Relaxed structures from a DFT study of interstitial Ir in Si (Fd-3m)

They can include metastable forms and reference structures, such as a clean host or a free molecule. Learned potentials proposed many of the starting structures, and made any amorphous part.

A periodic cell (IrSi256, net moment 1 μB), relaxed in DD-r2SCAN (8.5% exact exchange):
257
Lattice="-10.8755 10.8755 10.8755 10.8755 -10.8755 10.8755 10.8755 10.8755 -10.8755" pbc="T T T"
Si 9.512 9.522 -9.51
Si 10.871 8.157 -8.157
Si 8.154 10.878 -8.152
Si 6.801 9.51 -6.796
Si 12.234 9.511 -6.798
Si 6.821 14.927 -6.803
Si 5.438 5.439 -5.439
Si 10.877 5.442 -5.438
Si 8.159 8.153 -5.437
Si 5.445 10.865 -5.436
Si 4.08 4.081 -4.079
Si 9.52 4.086 -4.077
Si 6.796 6.798 -4.079
Si 12.238 6.798 -4.078
Si 4.076 9.516 -4.077
Si 9.519 9.513 -4.079
Si 6.802 12.227 -4.077
Si 4.092 14.933 -4.094
Si 5.438 2.723 -2.718
Si 16.313 2.719 -2.717
Si 2.72 5.439 -2.718
Si 8.154 5.442 -2.717
Si 13.597 5.432 -2.725
Si 5.436 8.156 -2.719
Si 10.877 8.156 -2.719
Si 2.717 10.873 -2.714
Si 8.161 10.871 -2.718
Si 5.443 13.585 -2.718
Si 2.73 16.265 -2.721
Si 4.078 1.37 -1.351
Si 14.954 1.36 -1.357
Si 20.386 1.361 -1.359
Si 1.36 4.089 -1.351
Si 6.798 4.081 -1.357
Si 12.24 4.052 -1.384
Si 4.079 6.797 -1.358
Si 9.516 6.8 -1.359
Si 1.358 9.514 -1.356
Si 6.797 9.514 -1.359
Si 4.078 12.232 -1.356
Si 1.361 14.937 -1.351
Si 4.069 17.668 -1.372
Si -0.005 0.016 0.015
Si 2.719 2.728 0.008
Si 8.155 2.71 -0.006
Si 13.598 2.719 0.003
Si 19.029 2.719 0
Si 0.001 5.443 0.005
Si 5.441 5.443 0.004
Si 10.878 5.403 -0.041
Si 16.308 5.436 0.005
Si 2.719 8.156 0.001
Si 8.16 8.162 0.007
Si -0.001 10.876 0.001
Si 5.439 10.873 0.002
Si 2.718 13.585 0.01
Si 0.001 16.31 0
Si 2.717 19.029 -0.002
Si 12.242 1.34 1.345
Si 9.532 4.057 1.345
Si 12.232 6.768 1.293
Si 9.487 9.593 1.343
Si 9.514 -1.359 1.361
Si 1.361 1.368 1.368
Si 6.794 1.357 1.359
Si 17.67 1.36 1.359
Si -1.356 4.076 1.357
Si 4.08 4.085 1.365
Si 14.939 4.091 1.374
Si 1.359 6.8 1.363
Si 6.809 6.792 1.369
Si -1.361 9.519 1.36
Si 4.081 9.512 1.36
Si 1.36 12.228 1.366
Si 6.788 12.246 1.36
Si -1.359 14.951 1.359
Si 4.073 14.96 1.358
Si 1.356 17.674 1.359
Si 10.772 8.096 2.547
Si 5.436 -2.72 2.719
Si 10.873 -2.719 2.72
Si 16.311 -2.721 2.723
Si 2.715 -0.006 2.717
Si 8.152 -0.002 2.721
Si 13.598 -0.011 2.715
Si 0.002 2.722 2.724
Si 5.427 2.709 2.719
Si 10.877 2.684 2.701
Si 16.31 2.719 2.715
Si -2.713 5.432 2.716
Si 2.718 5.441 2.723
Si 8.159 5.389 2.708
Si 13.569 5.46 2.744
Si -0.001 8.159 2.718
Si 5.44 8.153 2.721
Si -2.719 10.88 2.72
Si 2.72 10.869 2.722
Si 8.136 10.902 2.743
Si 0.001 13.593 2.72
Si 5.43 13.604 2.719
Si -2.718 16.311 2.718
Si 2.715 16.317 2.719
Si 9.413 6.826 4.044
Si 4.075 -4.076 4.078
Si 9.514 -4.077 4.078
Si 14.952 -4.077 4.081
Si 6.794 -1.361 4.079
Si 12.235 -1.362 4.078
Si 14.968 1.34 4.071
Si -1.351 1.352 4.08
Si 4.071 1.352 4.078
Si 9.514 1.354 4.081
Si 12.248 4.015 4.065
Si 1.359 4.081 4.081
Si 6.788 4.061 4.077
Si -1.36 6.798 4.074
Si 4.078 6.798 4.082
Si -4.076 9.52 4.081
Si 1.36 9.511 4.079
Si 6.772 9.531 4.087
Si -1.359 12.237 4.08
Si 4.07 12.243 4.076
Si -4.078 14.955 4.078
Si 1.356 14.957 4.078
Si -1.36 17.671 4.078
Ir 11.716 7.398 4.596
Si 5.433 -5.432 5.437
Si 10.872 -5.434 5.441
Si 2.72 -2.717 5.438
Si 8.156 -2.719 5.437
Si 13.593 -2.719 5.44
Si 0.005 -0.005 5.438
Si 5.437 0.001 5.438
Si 10.875 -0.005 5.438
Si -2.704 2.705 5.441
Si 2.718 2.718 5.437
Si 8.155 2.718 5.44
Si 13.611 2.684 5.435
Si 10.881 5.332 5.432
Si -5.397 5.403 5.435
Si 0 5.442 5.435
Si 5.437 5.434 5.436
Si -2.719 8.156 5.436
Si 2.719 8.157 5.441
Si 8.114 8.171 5.448
Si -5.423 10.903 5.432
Si -0.001 10.87 5.432
Si 5.423 10.892 5.443
Si -2.712 13.605 5.438
Si 2.713 13.598 5.436
Si 9.509 -6.785 6.804
Si 6.796 -4.076 6.795
Si 12.235 -4.077 6.799
Si 4.077 -1.356 6.798
Si 9.515 -1.362 6.798
Si 1.358 1.362 6.796
Si 6.797 1.357 6.801
Si 12.232 1.354 6.799
Si -1.361 4.086 6.793
Si 4.078 4.075 6.796
Si 9.489 4.09 6.824
Si -4.079 6.8 6.797
Si 1.36 6.795 6.797
Si 6.774 6.805 6.807
Si -1.359 9.513 6.794
Si 4.072 9.522 6.801
Si 9.525 9.507 6.788
Si -6.781 9.593 6.826
Si -4.066 12.249 6.798
Si 1.358 12.228 6.788
Si 6.797 12.236 6.802
Si 4.08 14.951 6.793
Si 12.269 6.826 6.899
Si 0 2.729 8.149
Si -0.003 13.58 8.142
Si 10.866 -8.136 8.172
Si 8.15 -5.43 8.163
Si 5.439 -2.718 8.152
Si 10.876 -2.719 8.157
Si 2.717 0.004 8.156
Si 8.155 -0.005 8.158
Si 5.437 2.718 8.158
Si 10.873 2.718 8.158
Si -2.721 5.442 8.159
Si 2.719 5.436 8.156
Si 8.14 5.46 8.172
Si -5.445 8.162 8.153
Si -0.001 8.153 8.154
Si 5.424 8.162 8.166
Si 10.865 8.171 8.199
Si -2.72 10.871 8.152
Si 2.714 10.878 8.159
Si 8.162 10.868 8.151
Si 6.793 -6.795 9.52
Si 4.085 -4.084 9.505
Si 9.518 -4.076 9.517
Si 1.357 -1.355 9.513
Si 6.796 -1.363 9.517
Si -1.361 1.374 9.504
Si 4.077 1.359 9.519
Si 9.512 1.357 9.516
Si -4.082 4.081 9.515
Si 1.36 4.079 9.516
Si 6.792 4.079 9.52
Si -1.359 6.798 9.517
Si 4.071 6.797 9.52
Si 9.506 6.805 9.539
Si -9.525 9.531 9.541
Si -4.079 9.514 9.516
Si 1.358 9.51 9.512
Si 6.797 9.518 9.516
Si -1.361 12.227 9.51
Si 2.724 -2.724 10.854
Si 8.161 -2.718 10.874
Si 0.006 0.028 10.861
Si 5.436 -0.005 10.877
Si -2.721 2.723 10.875
Si 2.721 2.724 10.877
Si 8.154 2.718 10.876
Si -5.442 5.443 10.872
Si 0.001 5.439 10.875
Si 5.435 5.442 10.878
Si -2.719 8.156 10.877
Si 2.714 8.155 10.877
Si 8.147 8.162 10.889
Si -5.44 10.873 10.874
Si -0.002 10.865 10.868
Si 5.438 10.874 10.875
Si 6.807 -4.084 12.228
Si 4.083 -1.38 12.23
Si 1.365 1.365 12.238
Si 6.794 1.359 12.235
Si -1.359 4.081 12.233
Si 4.077 4.085 12.236
Si -4.08 6.797 12.234
Si 1.356 6.798 12.237
Si 6.793 6.797 12.242
Si -6.798 9.512 12.232
Si 4.081 9.51 12.232
Si 5.459 -2.724 13.589
Si 2.729 -0.016 13.584
Si 0.001 2.725 13.595
Si 5.436 2.724 13.592
Si -2.72 5.439 13.593
Si 2.717 5.441 13.596
Si 4.075 1.365 14.948
Si 4.145 -4.107 14.957
Si 1.339 -1.262 14.975
Si -1.376 1.395 14.962
Si -4.087 4.089 14.953
Si 1.357 4.085 14.956
Si -0.021 0.055 16.334
Si -2.735 2.739 16.322
Si 2.718 2.725 16.312
Si 2.891 -2.779 16.416
Si 1.351 1.395 17.689
Si 2.694 0.027 19.052

A periodic cell (IrSi256, charge -1), relaxed in DD-r2SCAN (8.5% exact exchange):
257
Lattice="-10.8755 10.8755 10.8755 10.8755 -10.8755 10.8755 10.8755 10.8755 -10.8755" pbc="T T T"
Si 9.511 9.52 -9.512
Si 10.873 8.158 -8.157
Si 8.153 10.878 -8.154
Si 9.517 6.799 -6.797
Si 6.797 9.514 -6.795
Si 12.233 9.514 -6.797
Si 5.439 5.439 -5.438
Si 10.874 5.44 -5.436
Si 8.158 8.156 -5.437
Si 13.591 8.157 -5.436
Si 5.44 10.872 -5.437
Si 9.515 4.081 -4.076
Si 6.796 6.799 -4.077
Si 12.236 6.795 -4.076
Si 9.519 9.512 -4.077
Si 6.803 12.228 -4.078
Si 4.098 14.933 -4.095
Si 8.156 5.441 -2.715
Si 13.599 5.432 -2.722
Si 5.434 8.159 -2.721
Si 10.877 8.154 -2.716
Si 8.16 10.871 -2.718
Si 5.445 13.586 -2.719
Si 2.765 16.266 -2.7
Si 4.075 1.361 -1.358
Si 14.954 1.361 -1.357
Si 1.358 4.086 -1.353
Si 6.794 4.078 -1.361
Si 12.236 4.072 -1.366
Si 17.67 4.077 -1.357
Si 4.072 6.797 -1.366
Si 9.515 6.8 -1.353
Si 6.796 9.513 -1.361
Si 12.231 9.516 -1.353
Si 4.078 12.233 -1.357
Si 1.363 14.94 -1.354
Si -0.003 0.011 0.013
Si 2.717 2.721 0.003
Si 8.155 2.71 -0.008
Si 13.596 2.721 0.003
Si 19.033 2.712 -0.007
Si 0 5.443 0.004
Si 5.428 5.438 -0.007
Si 10.885 5.434 -0.01
Si 16.31 5.435 0.003
Si 13.597 8.146 -0.01
Si 2.716 8.156 -0.002
Si 8.157 8.166 0.006
Si -0.003 10.873 0.003
Si 5.438 10.874 0
Si 10.865 10.874 0.006
Si 2.718 13.587 0.009
Si 0.002 16.31 -0.001
Si 9.532 4.058 1.339
Si 6.792 6.793 1.346
Si 12.23 6.801 1.348
Si 9.515 -1.357 1.363
Si 1.358 1.365 1.367
Si 6.794 1.358 1.359
Si 12.236 1.353 1.353
Si 17.67 1.361 1.358
Si 4.075 4.079 1.361
Si 14.941 4.09 1.371
Si 1.358 6.8 1.362
Si -1.363 9.516 1.363
Si 4.078 9.512 1.357
Si 9.508 9.523 1.379
Si 1.359 12.228 1.365
Si 6.795 12.236 1.362
Si -1.357 14.951 1.359
Si 4.076 14.955 1.362
Si 1.358 17.673 1.359
Si 5.439 -2.719 2.721
Si 10.874 -2.717 2.721
Si 16.309 -2.72 2.724
Si 2.716 -0.005 2.718
Si 8.156 0.004 2.723
Si 13.599 -0.003 2.713
Si 0 2.722 2.724
Si 5.428 2.712 2.72
Si 10.885 2.709 2.716
Si 16.31 2.721 2.716
Si 2.717 5.44 2.721
Si 8.137 5.391 2.672
Si 13.58 5.451 2.732
Si -0.002 8.157 2.721
Si 5.438 8.153 2.716
Si 10.871 8.16 2.68
Si -2.724 10.875 2.723
Si 2.719 10.87 2.721
Si 8.148 10.883 2.73
Si -0.001 13.592 2.721
Si 5.434 13.597 2.72
Si -2.715 16.315 2.718
Si 2.716 16.315 2.72
Si 9.379 6.758 4.04
Si 4.074 -4.075 4.079
Si 9.517 -4.078 4.08
Si 14.95 -4.078 4.082
Si 6.796 -1.358 4.08
Si 12.236 -1.358 4.076
Si -1.358 1.358 4.081
Si 4.072 1.352 4.078
Si 9.515 1.365 4.081
Si 14.959 1.353 4.076
Si -4.073 4.072 4.076
Si 1.358 4.081 4.082
Si 6.792 4.065 4.074
Si 12.23 4.067 4.082
Si -1.362 6.795 4.076
Si 4.078 6.798 4.079
Si 1.359 9.514 4.08
Si 6.773 9.53 4.08
Si -1.361 12.235 4.08
Si 4.07 12.241 4.079
Si -4.072 14.959 4.078
Si 1.355 14.957 4.079
Ir 11.279 7.752 5.033
Si 5.433 -5.433 5.437
Si 10.873 -5.439 5.439
Si 8.157 -2.718 5.437
Si 13.591 -2.717 5.439
Si 0 -0.002 5.439
Si 5.434 -0.002 5.44
Si 10.877 0.003 5.435
Si -2.717 2.716 5.438
Si 2.716 2.716 5.438
Si 8.157 2.724 5.447
Si 13.597 2.709 5.428
Si -5.429 5.434 5.428
Si -0.002 5.44 5.439
Si 5.438 5.434 5.435
Si 10.871 5.399 5.442
Si 8.102 8.146 5.428
Si -2.723 8.154 5.435
Si 2.719 8.158 5.439
Si -5.444 10.874 5.447
Si -0.002 10.874 5.437
Si 5.424 10.887 5.44
Si -2.718 13.597 5.44
Si 2.713 13.598 5.437
Si 9.565 9.466 6.747
Si 9.511 -6.793 6.801
Si 6.797 -4.076 6.795
Si 12.233 -4.078 6.796
Si 4.074 -1.36 6.8
Si 9.519 -1.358 6.794
Si 14.95 -1.357 6.797
Si 1.357 1.359 6.798
Si 6.797 1.357 6.794
Si 12.231 1.365 6.798
Si -1.363 4.081 6.797
Si 4.078 4.076 6.794
Si 9.508 4.097 6.804
Si -4.085 6.8 6.798
Si 1.359 6.798 6.796
Si 6.773 6.799 6.812
Si -1.362 9.512 6.794
Si 4.073 9.52 6.801
Si -4.077 12.235 6.794
Si 1.356 12.234 6.795
Si 6.806 12.225 6.8
Si 4.082 14.949 6.795
Si 12.273 6.759 6.933
Si 8.187 10.844 8.125
Si 10.872 -8.144 8.168
Si 8.153 -5.435 8.159
Si 13.592 -5.439 8.152
Si 5.44 -2.719 8.154
Si 10.875 -2.718 8.155
Si 2.714 0 8.161
Si 8.16 0 8.153
Si 13.59 0.004 8.157
Si -0.003 2.722 8.155
Si 5.438 2.718 8.156
Si 10.865 2.724 8.156
Si -2.724 5.441 8.157
Si 2.719 5.439 8.152
Si 8.148 5.448 8.164
Si 10.885 8.146 8.21
Si -5.444 8.166 8.156
Si -0.002 8.156 8.155
Si 5.424 8.159 8.168
Si -2.72 10.871 8.153
Si 2.715 10.878 8.159
Si -5.438 13.593 8.156
Si -0.001 13.591 8.154
Si 5.444 13.587 8.155
Si 4.083 -4.081 9.51
Si 9.517 -4.076 9.515
Si 6.803 -1.359 9.51
Si 12.232 -1.359 9.516
Si -1.357 1.359 9.514
Si 4.078 1.361 9.515
Si 9.518 1.357 9.516
Si -4.078 4.078 9.518
Si 1.359 4.084 9.509
Si 6.795 4.081 9.518
Si -6.785 6.793 9.521
Si -1.361 6.799 9.516
Si 4.07 6.797 9.522
Si 9.501 6.799 9.539
Si -9.519 9.53 9.539
Si -4.077 9.513 9.516
Si 1.356 9.514 9.515
Si 6.806 9.518 9.506
Si -1.361 12.228 9.51
Si 9.513 12.225 9.506
Si 8.159 -2.719 10.873
Si 5.445 0 10.867
Si -2.719 2.717 10.875
Si 2.717 2.728 10.869
Si 8.157 2.718 10.874
Si -5.432 5.438 10.885
Si -0.001 5.439 10.873
Si 5.434 5.439 10.878
Si -8.154 8.153 10.875
Si -2.718 8.159 10.879
Si 2.713 8.156 10.879
Si 8.144 8.159 10.888
Si -5.438 10.874 10.874
Si -0.001 10.872 10.873
Si 5.444 10.874 10.869
Si 9.517 -6.802 12.23
Si 6.803 -4.081 12.229
Si 4.098 -1.377 12.215
Si 1.363 1.364 12.222
Si 6.798 1.361 12.235
Si -1.357 4.077 12.233
Si 4.076 4.081 12.236
Si -4.072 6.797 12.241
Si 1.355 6.798 12.238
Si 6.79 6.797 12.243
Si -6.796 9.512 12.234
Si 4.082 9.514 12.23
Si 2.765 0.018 13.548
Si 8.159 -5.444 13.589
Si 5.447 -2.729 13.591
Si 0.002 2.718 13.591
Si 5.444 2.728 13.595
Si -2.715 5.436 13.596
Si 2.716 5.438 13.597
Si 1.397 -1.224 14.915
Si 4.091 1.364 14.95
Si 4.089 -4.074 14.958
Si 6.79 -1.359 14.957
Si -1.375 1.382 14.956
Si -4.085 4.086 14.954
Si 1.358 4.077 14.955
Si 2.757 -2.715 16.317
Si 0.009 0.053 16.303
Si -2.731 2.731 16.316
Si 2.721 2.718 16.31
Si 4.058 -1.352 17.68
Si 1.357 1.382 17.687
Si 4.08 4.077 17.669
Si 2.707 0.007 19.04

A periodic cell (IrSi256, charge +1), relaxed in r2SCAN:
257
Lattice="-10.8885 10.8885 10.8885 10.8885 -10.8885 10.8885 10.8885 10.8885 -10.8885" pbc="T T T"
Si 9.532 9.528 -9.524
Si 10.892 8.166 -8.163
Si 8.167 10.885 -8.167
Si 9.525 6.806 -6.808
Si 6.808 9.526 -6.808
Si 9.521 12.253 -6.809
Si 6.797 14.967 -6.795
Si 5.454 10.895 -5.451
Si 8.166 8.166 -5.447
Si 13.608 8.166 -5.439
Si 10.88 10.892 -5.448
Si 5.437 16.331 -5.436
Si 14.944 4.066 -4.062
Si 6.809 6.804 -4.087
Si 12.238 6.807 -4.084
Si 4.101 9.535 -4.09
Si 9.522 9.53 -4.085
Si 6.808 12.252 -4.082
Si 4.08 14.97 -4.078
Si 5.448 2.72 -2.72
Si 2.74 5.446 -2.722
Si 8.165 5.443 -2.726
Si 13.567 5.425 -2.72
Si 5.452 8.17 -2.725
Si 10.878 8.167 -2.723
Si 2.751 10.91 -2.736
Si 8.166 10.891 -2.722
Si 5.451 13.616 -2.722
Si 2.726 16.339 -2.72
Si 4.083 1.362 -1.361
Si 17.639 4.003 -1.356
Si 1.378 4.086 -1.362
Si 6.807 4.084 -1.364
Si 12.225 4.068 -1.35
Si 4.099 6.807 -1.362
Si 9.522 6.805 -1.36
Si 6.809 9.532 -1.359
Si 12.238 9.528 -1.363
Si 1.415 9.553 -1.363
Si 4.097 12.261 -1.358
Si 1.371 14.982 -1.357
Si 14.903 6.78 -1.335
Si 0.005 -0.003 0.001
Si 5.441 0.001 0.001
Si 2.729 2.724 0.008
Si 8.164 2.723 -0.004
Si 13.603 2.72 0.006
Si 19.049 2.7 0.002
Si -0.011 5.432 0.012
Si 5.451 5.443 0.001
Si 10.873 5.44 0.005
Si 2.739 8.166 -0.001
Si 8.165 8.17 0.001
Si 13.567 8.165 0.019
Si 0.027 10.907 -0.026
Si 5.447 10.893 0.003
Si 2.732 13.618 0.001
Si 2.72 19.053 -0.001
Si 4.078 -1.36 1.36
Si 1.359 1.365 1.362
Si 6.805 1.364 1.354
Si 12.245 1.36 1.364
Si 17.686 1.351 1.366
Si 4.095 4.081 1.364
Si 9.519 4.08 1.365
Si 14.972 4.087 1.358
Si 1.378 6.806 1.359
Si 6.807 6.808 1.361
Si 12.225 6.795 1.377
Si -1.271 9.539 1.376
Si 4.092 9.53 1.367
Si 9.526 9.531 1.364
Si 1.373 12.258 1.361
Si 6.808 12.256 1.367
Si 4.09 14.978 1.365
Si 1.351 17.695 1.353
Si 2.721 0.002 2.723
Si 8.173 0.01 2.707
Si 13.613 0.003 2.72
Si -0.006 2.726 2.718
Si 5.452 2.72 2.724
Si 10.885 2.722 2.722
Si 16.33 2.724 2.72
Si -2.728 5.442 2.745
Si 2.729 5.436 2.72
Si 8.164 5.448 2.722
Si 13.603 5.438 2.725
Si 0.034 8.152 2.745
Si 5.448 8.165 2.725
Si 10.876 8.168 2.732
Si 2.726 10.889 2.723
Si 8.163 10.893 2.727
Si -0.005 13.607 2.718
Si 5.447 13.619 2.733
Si 2.706 16.331 2.709
Si 1.36 -1.354 4.089
Si 12.254 -1.355 4.08
Si 6.81 -1.348 4.056
Si 4.084 1.362 4.082
Si 9.527 1.364 4.081
Si 14.974 1.363 4.081
Si 1.359 4.083 4.08
Si 6.805 4.091 4.08
Si 12.245 4.081 4.084
Si -1.357 6.805 4.091
Si 4.083 6.806 4.083
Si 9.521 6.805 4.089
Si 14.933 6.796 4.117
Si -4.084 9.522 4.085
Si 1.379 9.529 4.099
Si 6.806 9.527 4.085
Si 12.239 9.528 4.091
Si -1.363 12.243 4.077
Si 4.086 12.253 4.087
Si 1.355 14.97 4.08
Si 4.056 17.7 4.067
Si 10.915 -5.418 5.426
Si 8.193 -2.702 5.388
Si 13.639 -2.708 5.423
Si 5.467 0.011 5.433
Si 10.887 0.002 5.442
Si -2.722 2.723 5.448
Si 2.721 2.721 5.442
Si 8.173 2.738 5.434
Si 13.613 2.724 5.441
Si 0.005 5.443 5.447
Si 5.441 5.443 5.444
Si 10.889 5.449 5.444
Si -2.724 8.163 5.448
Si 8.163 8.166 5.448
Si -5.442 10.889 5.445
Si -0.007 10.881 5.442
Si 5.446 10.888 5.444
Si -2.725 13.606 5.44
Si 2.708 13.603 5.442
Si -5.441 16.33 5.44
Si -0.006 16.332 5.439
Si 5.371 16.325 5.441
Si 2.734 8.164 5.454
Si 13.59 8.171 5.465
Si 10.881 10.891 5.452
Si 6.853 -4.119 6.68
Si 12.303 -4.081 6.78
Si 9.527 -1.362 6.806
Si 4.111 -1.349 6.794
Si 1.361 1.356 6.798
Si 6.81 1.389 6.792
Si 12.254 1.365 6.8
Si -1.356 4.08 6.805
Si 4.078 4.084 6.805
Si 9.532 4.09 6.804
Si -4.082 6.799 6.807
Si 1.362 6.806 6.808
Si 6.802 6.805 6.804
Si 12.238 6.806 6.819
Si -6.798 9.521 6.806
Si -1.365 9.523 6.807
Si 4.091 9.527 6.812
Si 9.524 9.525 6.81
Si -4.082 12.248 6.806
Si 1.35 12.242 6.805
Si 6.805 12.248 6.811
Si -6.796 14.966 6.803
Si -1.362 14.969 6.802
Si 8.037 -5.645 8.031
Si 10.973 -2.68 8.124
Si 8.193 0.056 8.146
Si 5.361 -2.756 8.202
Si 2.719 -0.006 8.167
Si 0.003 2.719 8.167
Si 5.439 2.726 8.167
Si 10.909 2.74 8.161
Si -2.719 5.44 8.166
Si 2.72 5.445 8.168
Si 8.164 5.444 8.162
Si -5.439 8.163 8.168
Si -0.008 8.159 8.166
Si 5.45 8.165 8.17
Si 10.881 8.167 8.174
Si -8.155 10.879 8.169
Si -2.725 10.885 8.167
Si 2.701 10.868 8.162
Si 8.165 10.885 8.17
Si -0.012 13.601 8.165
Si 5.394 13.555 8.17
Ir 7.502 -3.546 8.991
Si 9.673 -4.041 9.484
Si -1.364 1.364 9.527
Si 4.056 1.377 9.522
Si 9.548 1.392 9.52
Si -4.081 4.086 9.528
Si 1.351 4.091 9.527
Si 6.804 4.084 9.524
Si -6.802 6.808 9.529
Si -1.369 6.805 9.528
Si 4.086 6.804 9.525
Si 9.519 6.805 9.528
Si -9.526 9.525 9.527
Si -4.087 9.528 9.528
Si 1.35 9.514 9.527
Si 6.806 9.526 9.534
Si -1.368 12.244 9.527
Si 4.045 12.216 9.537
Si 9.531 12.242 9.528
Si 6.852 -1.235 9.563
Si 5.448 -5.433 10.878
Si -0.006 0.006 10.889
Si 5.371 0.003 10.897
Si -2.723 2.725 10.889
Si 2.706 2.736 10.891
Si 8.163 2.721 10.884
Si -5.441 5.448 10.888
Si -0.008 5.449 10.89
Si 5.447 5.445 10.885
Si 10.88 5.443 10.884
Si -2.724 8.17 10.889
Si 2.726 8.164 10.882
Si 8.169 8.167 10.893
Si 0.001 10.889 10.884
Si 5.437 10.881 10.89
Si 8.037 -2.586 11.089
Si 6.804 1.341 12.231
Si 4.09 4.079 12.243
Si 9.523 4.081 12.249
Si -4.084 6.809 12.249
Si 1.371 6.801 12.239
Si 6.808 6.804 12.247
Si -1.356 9.529 12.243
Si 9.501 -6.807 12.251
Si 6.75 -4.088 12.33
Si 4.055 -1.382 12.267
Si 1.355 1.364 12.251
Si -1.365 4.084 12.252
Si 4.08 9.522 12.251
Si 2.708 0.003 13.619
Si 8.167 -0.016 13.597
Si -0.005 2.727 13.614
Si 5.447 2.712 13.603
Si -2.725 5.449 13.611
Si 2.732 5.443 13.603
Si 8.165 5.444 13.608
Si -5.449 8.166 13.607
Si 0.021 8.172 13.593
Si 5.451 8.166 13.605
Si 5.394 -2.725 13.666
Si -1.34 6.812 14.941
Si -1.363 1.368 14.978
Si 4.086 1.357 14.968
Si -4.084 4.102 14.992
Si 1.373 4.083 14.963
Si 6.808 4.077 14.965
Si 4.097 6.802 14.96
Si -2.721 2.736 16.349
Si 2.726 2.721 16.332
Si 1.379 1.345 17.693
Si -1.27 4.068 17.683
Si 0.034 2.699 19.069
